Computed properties of SrPb3Zr2S4Te4 (Amm2)

This crystal was modelled from Ba2ZrS2Te2 (I4/mmm; itself a constructed crystal) by replacing 25% of the Ba by Sr in an ordered pattern, then replacing Ba by Pb.

Structure relaxed by PBEsol in the program GPAW. Also run on that structure: the hybrid HSE06 (VASP) and r2SCAN (VASP). Relaxed separately: the machine-learned potential SevenNet-l3i5.

Computing times, on virtual CPUs of a shared AMD EPYC server
Method | k-points | One run
PBEsol (GPAW) | 5×5×5 | 5.3 min on 8 CPUs
r2SCAN (VASP) | 5×5×5 | not given
HSE06 (VASP) | 3×3×3 | not given
SevenNet-l3i5 | n/a | under 1 s on 1 CPU
One run is the wall time to compute the 14-atom cell from scratch, at fixed geometry with those k-points, plus any analysis of its bands, orbitals and charges, which differs between methods.

A machine-learned potential finds that this structure, once disturbed, distorts and gains at least 54 meV per atom. Spin-orbit coupling is left out of the properties listed below, though the crystal holds Pb and Te. The formation energy's elemental references include the S8 molecule.

The crystal is orthorhombic (Amm2). Its primitive cell in POSCAR format:
SrPb3Zr2S4Te4
1.0
0 0 6.8665
0 -6.8379 0
8.4157 -3.419 0
S Zr Te Sr Pb
4 2 4 1 3
Direct
0.7496 0.2514 0.9965
0.2504 0.7521 0.9965
0.2504 0.2514 0.9965
0.7496 0.7521 0.9965
0 0.9883 0.0233
0.5 0.513 0.974
0 0.8206 0.3588
0.5 0.332 0.3359
0.5 0.6813 0.6374
0 0.1704 0.6591
0 0.6174 0.7653
0.5 0.1459 0.7083
0.5 0.8714 0.2572
0 0.3528 0.2944

Zr has 4 S at 2.43 and 2 Te at 2.82 to 3.06 Å.

Method | Band gap (eV) | Formation energy (eV/atom) | Volume per atom (Å³)
PBEsol | 0.20 | −0.950 | 28.22
HSE06 | 0.80 | n/a | n/a
SevenNet-l3i5 | n/a | −0.971 | 29.79
r2SCAN | 0.50 | n/a | n/a